Relaxed structures from a DFT study of BCl adsorbed on Mo(321)

They can include metastable forms and reference structures, such as a clean host or a free molecule. Learned potentials proposed many of the starting structures, and made any amorphous part.

A slab (BClMo66), relaxed in rev-vdW-DF2 with the first 30 atoms held:
68
Lattice="9.9571 0 0 -1.9914 11.1768 0 0 0 22.5" pbc="T T F"
Mo 0 0 6
Mo 7.966 1.863 6
Mo 5.974 3.726 6
Mo 3.983 5.588 6
Mo 1.991 7.451 6
Mo 0 9.314 6
Mo 2.987 0.532 6.841
Mo 0.996 2.395 6.841
Mo 8.961 4.258 6.841
Mo 6.97 6.121 6.841
Mo 4.978 7.983 6.841
Mo 2.987 9.846 6.841
Mo 5.974 1.065 7.683
Mo 3.983 2.927 7.683
Mo 1.991 4.79 7.683
Mo 0 6.653 7.683
Mo 7.966 8.516 7.683
Mo 5.974 10.379 7.683
Mo 8.961 1.597 8.525
Mo 6.97 3.46 8.525
Mo 4.978 5.322 8.525
Mo 2.987 7.185 8.525
Mo 0.996 9.048 8.525
Mo -0.996 10.911 8.525
Mo 3.983 0.266 9.366
Mo 1.991 2.129 9.366
Mo 0 3.992 9.366
Mo 7.966 5.854 9.366
Mo 5.974 7.717 9.366
Mo 3.983 9.58 9.366
Mo 6.986 0.8 10.22
Mo 4.999 2.662 10.219
Mo 3.01 4.513 10.221
Mo 1.02 6.376 10.221
Mo -0.983 8.242 10.214
Mo 6.974 10.109 10.184
Mo 0.038 1.309 11.069
Mo 8.008 3.176 11.068
Mo 6.019 5.035 11.072
Mo 4.035 6.889 11.073
Mo 2.036 8.758 11.059
Mo 0.04 10.611 11.063
Mo 3.021 1.824 11.922
Mo 1.031 3.684 11.919
Mo -0.96 5.57 11.924
Mo 7.008 7.458 11.935
Mo 4.98 9.323 11.862
Mo 3.029 11.175 11.89
Mo 7.922 9.848 12.705
Mo 7.963 0.532 12.767
Mo 5.982 2.408 12.787
Mo 4.008 4.24 12.772
Mo 2.045 6.079 12.784
Mo 0.098 7.909 12.78
Mo 0.954 1.057 13.534
Mo 8.934 2.931 13.482
Mo 6.941 4.817 13.474
Mo 4.988 6.686 13.467
Mo 3.006 8.539 13.451
Mo 0.962 10.358 13.52
Mo 3.943 1.573 14.235
Mo 1.973 3.399 14.228
Mo -0.042 5.306 14.232
Mo 3.977 10.874 14.23
Mo 8.038 7.268 14.333
Mo 5.891 9.112 14.311
B -0.779 9.29 14.341
Cl 6.78 8.102 16.355

A slab (BClMo66), relaxed in rev-vdW-DF2 with the first 30 atoms held:
68
Lattice="9.9571 0 0 -1.9914 11.1768 0 0 0 22.5" pbc="T T F"
Mo 0 0 6
Mo 7.966 1.863 6
Mo 5.974 3.726 6
Mo 3.983 5.588 6
Mo 1.991 7.451 6
Mo 0 9.314 6
Mo 2.987 0.532 6.841
Mo 0.996 2.395 6.841
Mo 8.961 4.258 6.841
Mo 6.97 6.121 6.841
Mo 4.978 7.983 6.841
Mo 2.987 9.846 6.841
Mo 5.974 1.065 7.683
Mo 3.983 2.927 7.683
Mo 1.991 4.79 7.683
Mo 0 6.653 7.683
Mo 7.966 8.516 7.683
Mo 5.974 10.379 7.683
Mo 8.961 1.597 8.525
Mo 6.97 3.46 8.525
Mo 4.978 5.322 8.525
Mo 2.987 7.185 8.525
Mo 0.996 9.048 8.525
Mo -0.996 10.911 8.525
Mo 3.983 0.266 9.366
Mo 1.991 2.129 9.366
Mo 0 3.992 9.366
Mo 7.966 5.854 9.366
Mo 5.974 7.717 9.366
Mo 3.983 9.58 9.366
Mo 6.989 0.8 10.217
Mo 5 2.65 10.222
Mo 3.01 4.513 10.227
Mo 1.018 6.372 10.212
Mo -0.993 8.242 10.17
Mo 6.987 10.105 10.219
Mo 0.041 1.312 11.069
Mo 8.009 3.171 11.076
Mo 6.019 5.031 11.075
Mo 4.028 6.895 11.078
Mo 2.037 8.751 11.06
Mo 0.042 10.621 11.065
Mo 3.026 1.821 11.921
Mo 1.036 3.7 11.92
Mo -0.951 5.564 11.905
Mo 6.994 7.442 11.897
Mo 5.035 9.309 11.887
Mo 3.022 11.139 11.922
Mo -0.04 7.986 12.66
Mo 7.986 0.533 12.779
Mo 6.004 2.381 12.774
Mo 4.018 4.235 12.789
Mo 2.039 6.101 12.819
Mo 7.983 9.858 12.758
Mo 0.974 1.066 13.481
Mo 8.938 2.956 13.493
Mo 6.986 4.824 13.491
Mo 4.978 6.668 13.486
Mo 2.956 8.499 13.536
Mo 0.961 10.34 13.541
Mo 3.961 1.542 14.226
Mo 1.959 3.434 14.239
Mo 7.942 7.213 14.239
Mo 5.947 9.035 14.209
Mo 3.95 10.884 14.233
Mo 0.079 5.353 14.286
B 1.13 7.609 14.48
Cl 0.375 7.053 16.166

A slab (BClMo66), relaxed in rev-vdW-DF2 with the first 30 atoms held:
68
Lattice="9.9571 0 0 -1.9914 11.1768 0 0 0 22.5" pbc="T T F"
Mo 0 0 6
Mo 7.966 1.863 6
Mo 5.974 3.726 6
Mo 3.983 5.588 6
Mo 1.991 7.451 6
Mo 0 9.314 6
Mo 2.987 0.532 6.841
Mo 0.996 2.395 6.841
Mo 8.961 4.258 6.841
Mo 6.97 6.121 6.841
Mo 4.978 7.983 6.841
Mo 2.987 9.846 6.841
Mo 5.974 1.065 7.683
Mo 3.983 2.927 7.683
Mo 1.991 4.79 7.683
Mo 0 6.653 7.683
Mo 7.966 8.516 7.683
Mo 5.974 10.379 7.683
Mo 8.961 1.597 8.525
Mo 6.97 3.46 8.525
Mo 4.978 5.322 8.525
Mo 2.987 7.185 8.525
Mo 0.996 9.048 8.525
Mo -0.996 10.911 8.525
Mo 3.983 0.266 9.366
Mo 1.991 2.129 9.366
Mo 0 3.992 9.366
Mo 7.966 5.854 9.366
Mo 5.974 7.717 9.366
Mo 3.983 9.58 9.366
Mo 6.993 0.787 10.208
Mo 4.991 2.656 10.182
Mo 3.004 4.513 10.221
Mo 1.014 6.377 10.216
Mo -0.975 8.239 10.219
Mo 6.991 10.107 10.221
Mo 0.043 1.318 11.081
Mo 8.016 3.155 11.064
Mo 6.016 5.035 11.075
Mo 4.022 6.896 11.065
Mo 2.026 8.758 11.074
Mo 0.044 10.618 11.071
Mo 3.025 1.843 11.907
Mo 1.033 3.705 11.917
Mo -0.959 5.544 11.927
Mo 7.005 7.432 11.909
Mo 5.016 9.28 11.906
Mo 3.029 11.152 11.901
Mo 5.97 2.402 12.705
Mo 8.022 0.498 12.799
Mo 3.985 4.254 12.765
Mo 1.996 6.136 12.785
Mo 0.008 7.977 12.768
Mo 8.007 9.841 12.778
Mo 1.021 1.087 13.487
Mo 6.919 4.835 13.482
Mo 4.934 6.674 13.489
Mo 2.934 8.5 13.49
Mo 1.003 10.404 13.499
Mo 8.913 2.881 13.578
Mo 4.03 1.609 14.241
Mo 2.002 3.438 14.22
Mo -0.016 5.335 14.226
Mo 7.937 7.176 14.221
Mo 5.938 9.02 14.23
Mo 4.025 10.915 14.235
B 7.042 1.769 14.547
Cl 7.945 2.551 15.99

A slab (BClMo66), relaxed in rev-vdW-DF2 with the first 30 atoms held:
68
Lattice="9.9571 0 0 -1.9914 11.1768 0 0 0 22.5" pbc="T T F"
Mo 0 0 6
Mo 7.966 1.863 6
Mo 5.974 3.726 6
Mo 3.983 5.588 6
Mo 1.991 7.451 6
Mo 0 9.314 6
Mo 2.987 0.532 6.841
Mo 0.996 2.395 6.841
Mo 8.961 4.258 6.841
Mo 6.97 6.121 6.841
Mo 4.978 7.983 6.841
Mo 2.987 9.846 6.841
Mo 5.974 1.065 7.683
Mo 3.983 2.927 7.683
Mo 1.991 4.79 7.683
Mo 0 6.653 7.683
Mo 7.966 8.516 7.683
Mo 5.974 10.379 7.683
Mo 8.961 1.597 8.525
Mo 6.97 3.46 8.525
Mo 4.978 5.322 8.525
Mo 2.987 7.185 8.525
Mo 0.996 9.048 8.525
Mo -0.996 10.911 8.525
Mo 3.983 0.266 9.366
Mo 1.991 2.129 9.366
Mo 0 3.992 9.366
Mo 7.966 5.854 9.366
Mo 5.974 7.717 9.366
Mo 3.983 9.58 9.366
Mo 6.992 0.787 10.227
Mo 5.001 2.646 10.212
Mo 2.991 4.517 10.171
Mo 1.012 6.379 10.218
Mo -0.977 8.251 10.217
Mo 6.992 10.101 10.221
Mo 0.045 1.305 11.074
Mo 8.011 3.17 11.078
Mo 6.019 5.025 11.06
Mo 4.025 6.895 11.065
Mo 2.033 8.763 11.069
Mo 0.043 10.622 11.076
Mo 3.032 1.838 11.904
Mo 1.02 3.716 11.898
Mo -0.94 5.584 11.887
Mo 7.005 7.414 11.922
Mo 5.017 9.272 11.921
Mo 3.026 11.152 11.92
Mo 3.944 4.259 12.662
Mo 8.001 0.509 12.789
Mo 6.022 2.376 12.818
Mo 2.009 6.133 12.758
Mo 0.021 7.985 12.778
Mo 7.995 9.832 12.774
Mo 1.011 1.097 13.491
Mo 8.96 2.942 13.486
Mo 6.939 4.772 13.536
Mo 4.943 6.615 13.541
Mo 2.966 8.517 13.481
Mo 0.972 10.408 13.493
Mo 1.967 3.485 14.236
Mo -0.029 5.312 14.208
Mo 7.933 7.158 14.233
Mo 5.953 8.993 14.227
Mo 3.951 10.885 14.239
Mo 4.061 1.628 14.288
B 5.115 3.881 14.484
Cl 4.38 3.318 16.173

A slab (BClMo66), relaxed in rev-vdW-DF2 with the first 30 atoms held:
68
Lattice="9.9571 0 0 -1.9914 11.1768 0 0 0 22.5" pbc="T T F"
Mo 0 0 6
Mo 7.966 1.863 6
Mo 5.974 3.726 6
Mo 3.983 5.588 6
Mo 1.991 7.451 6
Mo 0 9.314 6
Mo 2.987 0.532 6.841
Mo 0.996 2.395 6.841
Mo 8.961 4.258 6.841
Mo 6.97 6.121 6.841
Mo 4.978 7.983 6.841
Mo 2.987 9.846 6.841
Mo 5.974 1.065 7.683
Mo 3.983 2.927 7.683
Mo 1.991 4.79 7.683
Mo 0 6.653 7.683
Mo 7.966 8.516 7.683
Mo 5.974 10.379 7.683
Mo 8.961 1.597 8.525
Mo 6.97 3.46 8.525
Mo 4.978 5.322 8.525
Mo 2.987 7.185 8.525
Mo 0.996 9.048 8.525
Mo -0.996 10.911 8.525
Mo 3.983 0.266 9.366
Mo 1.991 2.129 9.366
Mo 0 3.992 9.366
Mo 7.966 5.854 9.366
Mo 5.974 7.717 9.366
Mo 3.983 9.58 9.366
Mo 6.986 0.787 10.22
Mo 4.997 2.652 10.216
Mo 3.007 4.514 10.219
Mo 1.016 6.382 10.221
Mo -0.973 8.239 10.208
Mo 6.981 10.108 10.181
Mo 0.041 1.31 11.074
Mo 8.005 3.171 11.065
Mo 6.009 5.032 11.073
Mo 4.027 6.893 11.071
Mo 2.034 8.769 11.081
Mo 0.05 10.607 11.065
Mo 3.023 1.819 11.927
Mo 1.03 3.707 11.909
Mo -0.959 5.554 11.905
Mo 7.011 7.427 11.901
Mo 5.016 9.294 11.907
Mo 3.023 11.157 11.916
Mo 7.96 9.854 12.703
Mo 7.968 0.53 12.764
Mo 5.979 2.409 12.785
Mo 3.99 4.252 12.768
Mo 2.033 6.116 12.778
Mo 0.055 7.948 12.799
Mo 0.944 1.111 13.483
Mo 8.917 2.948 13.488
Mo 6.918 4.775 13.489
Mo 4.985 6.678 13.499
Mo 3.011 8.54 13.486
Mo 0.947 10.333 13.579
Mo 3.967 1.607 14.226
Mo 1.962 3.45 14.22
Mo -0.038 5.296 14.229
Mo 8.005 7.188 14.235
Mo 6.023 9.061 14.239
Mo 3.992 10.891 14.219
B -0.932 9.221 14.545
Cl -0.027 9.997 15.989
